Relaxed point defects in CuHg2InSe4 (Cm)

Each is one defect in a periodic cell, named by the atoms that it adds and removes. Nearby atoms may have rearranged, and its site needn't be the most stable one. Unless it was free, the lattice is the bulk crystal's, which may come from another functional.

One In vacancy (Cu6Hg12In5Se24, atomic moments summing to 0.7 μB), loosely relaxed in r2SCAN+rVV10:
47
Lattice="4.4582 -6.2945 6.46 4.4582 6.2945 6.46 -11.2025 -6.2945 6.376" pbc="T T T"
In -1.701 -2.12 3.074
Se -1.585 -4.214 4.7
Se -1.647 -0.003 4.681
Se -5.433 -4.188 5.311
Se 2.456 -2.035 5.34
Se 2.46 2.03 5.349
Hg 0.9 -4.156 5.717
Hg 0.786 -0.006 5.684
Cu -3.319 -4.264 6.479
Se -3.147 -2.098 7.571
Se -3.384 -6.292 7.679
Se 4.65 -4.247 7.685
Se 4.701 -0.014 7.668
Se 4.631 4.231 7.713
Se 0.477 -4.214 8.368
Se 0.53 0.008 8.366
Hg -1.237 -6.282 9.023
Hg -9.012 -8.714 9.217
Hg -9.011 -3.922 9.225
Hg -1.032 -2.093 9.151
Hg -1.047 2.097 9.155
In -5.08 -2.052 9.301
In 2.779 -4.194 9.518
In 2.856 -0.013 9.507
Se -5.221 -6.201 10.209
Se -5.032 -0.019 11.016
Se -5.073 -8.649 11.058
Se -5.043 -3.844 11.133
Se 2.876 -2.103 11.162
Se -1.021 -6.283 11.649
Hg -2.499 0.017 11.678
Se 6.854 -0.003 11.713
Hg -2.597 -8.377 11.783
Hg -2.544 -4.154 11.829
Se -0.937 -2.053 11.767
Hg 5.36 -2.141 12.184
Cu -6.735 -0.016 12.814
Cu -6.647 -8.436 12.901
Cu 1.041 -6.304 12.872
Cu -6.657 -4.173 12.93
Cu 1.161 -2.047 12.972
Se 1.291 -4.223 14.047
Se -2.902 -8.464 14.561
Se -2.903 -4.173 14.581
Se 4.921 -2.077 14.832
Hg -4.262 -6.327 15.488
In -0.628 -4.254 15.808

One In vacancy (Cu6Hg12In5Se24, charge +1), relaxed in HSE06:
47
Lattice="4.4582 -6.2945 6.46 4.4582 6.2945 6.46 -11.2025 -6.2945 6.376" pbc="T T T"
In -1.685 -2.118 3.054
Se -1.659 0 4.644
Se -1.588 -4.207 4.683
Se -5.496 -4.198 5.349
Se 2.378 -2.026 5.302
Se 2.379 2.035 5.301
Hg 0.891 -4.169 5.711
Hg 0.746 0.006 5.716
Cu 4.435 -6.297 6.465
Cu -3.347 -4.209 6.483
Se -3.202 -6.308 7.736
Se 4.615 -4.2 7.675
Se -3.157 -2.085 7.663
Se 4.669 -0.002 7.701
Se 4.612 4.199 7.68
Se 0.475 -4.142 8.354
Se 0.495 0.003 8.383
Hg -0.944 -6.297 9.077
Hg -9.068 -8.694 9.193
Hg -9.072 -3.891 9.193
Hg -1.035 -2.063 9.206
Hg -1.032 2.074 9.208
In -5.071 -2.058 9.381
In 2.772 -4.184 9.507
In 2.825 -0.004 9.505
Se -4.696 -6.301 9.624
Se -5.027 -8.534 11.007
Se -5.043 -4.045 11.01
Se -5.038 0.001 11.045
Se 2.868 -2.095 11.139
Se -1.075 -6.286 11.671
Se 6.807 0.004 11.709
Se -1.044 -2.095 11.806
Hg -2.531 0.003 11.755
Hg -2.609 -8.374 11.946
Hg -2.627 -4.207 11.934
Hg 5.347 -2.117 12.165
Cu -6.672 -8.387 12.835
Cu -6.673 -4.205 12.845
Cu 1.032 -6.3 12.897
Cu 1.107 -2.107 12.934
Se 1.303 -4.221 14.125
Se -2.905 -8.426 14.663
Se -2.9 -4.154 14.66
Se 4.939 -2.151 14.811
Hg -4.304 -6.286 15.49
In -0.611 -4.238 15.842

One In vacancy (Cu6Hg12In5Se24, atomic moments summing to 0.7 μB), loosely relaxed in HSE06:
47
Lattice="4.4582 -6.2945 6.46 4.4582 6.2945 6.46 -11.2025 -6.2945 6.376" pbc="T T T"
In -1.691 -2.118 3.07
Se -1.562 -4.209 4.681
Se -1.616 -0.003 4.666
Se -5.469 -4.17 5.285
Se 2.414 -2.049 5.311
Se 2.413 2.046 5.317
Hg 0.798 -0.004 5.722
Hg 0.908 -4.166 5.756
Cu -3.327 -4.279 6.478
Se -3.138 -2.098 7.586
Se -3.406 -6.298 7.725
Se 4.646 -4.253 7.728
Se 4.694 -0.02 7.686
Se 4.629 4.232 7.737
Se 0.476 -4.211 8.382
Se 0.532 0.008 8.385
Hg -1.244 -6.279 9.009
Hg -1.021 -2.091 9.127
Hg -1.035 2.102 9.133
Hg -9 -8.72 9.192
Hg -8.995 -3.907 9.198
In -5.056 -2.059 9.3
In 2.784 -4.193 9.519
In 2.868 -0.011 9.507
Se -5.129 -6.204 10.242
Se -5.069 -8.63 11.038
Se -5.017 -0.017 10.987
Se -5.038 -3.874 11.105
Se 2.9 -2.105 11.139
Se -1.061 -6.283 11.626
Se -0.982 -2.073 11.739
Hg -2.499 0.018 11.686
Se 6.82 -0.002 11.69
Hg -2.622 -8.358 11.815
Hg -2.566 -4.175 11.86
Hg 5.366 -2.128 12.222
Cu -6.746 -0.014 12.804
Cu -6.665 -8.449 12.894
Cu 1.031 -6.305 12.857
Cu -6.679 -4.177 12.92
Cu 1.148 -2.043 12.963
Se 1.302 -4.222 14.062
Se -2.887 -8.445 14.583
Se -2.886 -4.183 14.604
Se 4.922 -2.075 14.848
Hg -4.267 -6.323 15.471
In -0.598 -4.239 15.806

One In vacancy (Cu6Hg12In5Se24, charge -1), relaxed in HSE06:
47
Lattice="4.4582 -6.2945 6.46 4.4582 6.2945 6.46 -11.2025 -6.2945 6.376" pbc="T T T"
In -1.774 -2.064 3.089
Se -1.562 0.052 4.65
Se -1.703 -4.207 4.687
Se 2.338 -2.138 5.236
Se 2.42 2.109 5.192
Se -5.462 -4.242 5.326
Hg 0.949 0.015 5.649
Hg 0.778 -4.169 5.657
Cu -3.349 -4.104 6.611
Cu 4.076 2.015 6.92
Se -3.036 -1.895 7.508
Se 4.713 -4.242 7.669
Se 4.647 -0.124 7.727
Se 4.54 4.192 7.749
Se 0.501 0.082 8.316
Se -3.54 -5.689 8.402
Se 0.495 -4.133 8.351
Se -7.066 -6.403 8.507
Hg -8.667 -4.413 8.891
Hg -8.844 -8.248 8.978
Hg -1.077 -6.144 9.231
Hg -1.025 -1.998 9.154
Hg -1.003 2.147 9.227
In -4.894 -2.096 9.263
In 2.841 -4.217 9.416
In 2.776 -0.007 9.494
Se -4.487 -4.517 10.246
Se -5.035 -8.349 10.979
Se -4.976 -0.098 11.025
Se 2.91 -2.134 11.075
Se -1.095 -2.05 11.699
Se 6.752 0.019 11.741
Se -1.032 -6.444 11.794
Hg -2.435 -4.274 12.024
Hg -2.733 -8.568 12.064
Hg 5.38 -2.158 12.172
Hg -2.677 0.084 12.393
Cu 1.033 -2.642 12.471
Cu -6.693 -8.497 12.722
Cu 1.109 -6.072 12.823
Se 1.27 -4.152 14.246
Se -2.942 -4.195 14.68
Se -2.84 -8.411 14.786
Se 4.844 -1.992 14.816
Hg -4.339 -6.295 15.533
In -0.68 -4.154 15.987
Cu -2.301 -6.316 19.248

One In vacancy (Cu6Hg12In5Se24, charge -2, atomic moments summing to 0.8 μB), relaxed in HSE06:
47
Lattice="4.4582 -6.2945 6.46 4.4582 6.2945 6.46 -11.2025 -6.2945 6.376" pbc="T T T"
In -1.649 -2.087 2.992
Se -1.594 -4.189 4.616
Se -1.583 -0.005 4.656
Se -5.503 -4.195 5.244
Se 2.376 -2.114 5.227
Se 2.377 2.116 5.225
Hg 0.863 -4.157 5.731
Hg 0.929 0 5.652
Cu -3.385 -4.248 6.411
Se -3.364 -6.299 7.627
Se 4.667 -4.212 7.697
Se -3.198 -2.12 7.667
Se 4.654 -0.006 7.652
Se 4.669 4.203 7.696
Se 0.49 0.002 8.331
Se 0.457 -4.252 8.384
Se -7.019 -6.296 8.522
Hg -8.733 -8.197 8.957
Hg -8.728 -4.389 8.951
Hg -1.012 -2.109 9.129
Hg -1.01 2.116 9.128
Hg -1.359 -6.29 9.15
In 2.809 -4.216 9.457
In 2.825 -0.003 9.452
In -5.056 -2.173 9.551
Se -5.004 -8.316 10.98
Se -5.002 -4.278 10.979
Se 2.865 -2.108 11.075
Se -4.922 -0.004 11.068
Se -1.058 -6.297 11.719
Se -1.046 -2.1 11.703
Se 6.779 0.002 11.741
Hg -2.685 -8.416 12.073
Hg -2.682 -4.174 12.07
Hg 5.324 -2.134 12.189
Hg -2.574 0.001 12.405
Cu -6.651 -8.435 12.766
Cu -6.651 -4.168 12.76
Cu -6.726 -0.005 12.805
Cu 1.041 -6.296 12.891
Cu 1.072 -2.054 12.868
Se 1.26 -4.179 14.129
Se -2.878 -8.389 14.78
Se -2.874 -4.192 14.776
Se 4.915 -2.038 14.841
Hg -4.391 -6.285 15.524
In -0.598 -4.13 16.014

One In vacancy (Cu6Hg12In5Se24, charge -3), loosely relaxed in HSE06:
47
Lattice="4.4582 -6.2945 6.46 4.4582 6.2945 6.46 -11.2025 -6.2945 6.376" pbc="T T T"
In -1.658 -2.102 2.995
Se -1.602 -4.189 4.626
Se -1.582 -0.007 4.646
Se 2.371 -2.11 5.223
Se 2.368 2.114 5.223
Se -5.484 -4.191 5.25
Hg 0.846 -4.154 5.741
Hg 0.911 0 5.681
Cu -3.338 -4.24 6.446
Se -3.36 -6.301 7.602
Se 4.67 -4.213 7.703
Se -3.207 -2.099 7.657
Se 4.65 -0.005 7.666
Se 4.673 4.206 7.702
Se 0.483 0.001 8.35
Se 0.461 -4.249 8.388
Se -7.011 -6.295 8.501
Hg -8.71 -4.388 8.949
Hg -8.713 -8.196 8.951
Hg -1.07 -2.119 9.147
Hg -1.07 2.125 9.143
Hg -1.413 -6.299 9.162
In 2.799 -4.203 9.459
In -5.037 -2.169 9.534
In 2.809 -0.002 9.466
Se -5.008 -8.327 10.985
Se -5.01 -4.266 10.984
Se 2.853 -2.109 11.085
Se -4.925 -0.004 11.069
Se -1.061 -6.295 11.721
Se -1.031 -2.1 11.713
Se 6.772 0.004 11.737
Hg -2.658 -8.431 12.034
Hg -2.658 -4.162 12.028
Hg 5.303 -2.132 12.193
Hg -2.54 0.005 12.366
Cu -6.657 -8.432 12.771
Cu -6.661 -4.167 12.767
Cu -6.733 -0.003 12.807
Cu 1.067 -6.3 12.878
Cu 1.113 -2.068 12.902
Se 1.249 -4.206 14.118
Se -2.874 -8.39 14.77
Se -2.869 -4.188 14.764
Se 4.92 -2.044 14.843
Hg -4.365 -6.282 15.516
In -0.578 -4.133 15.996
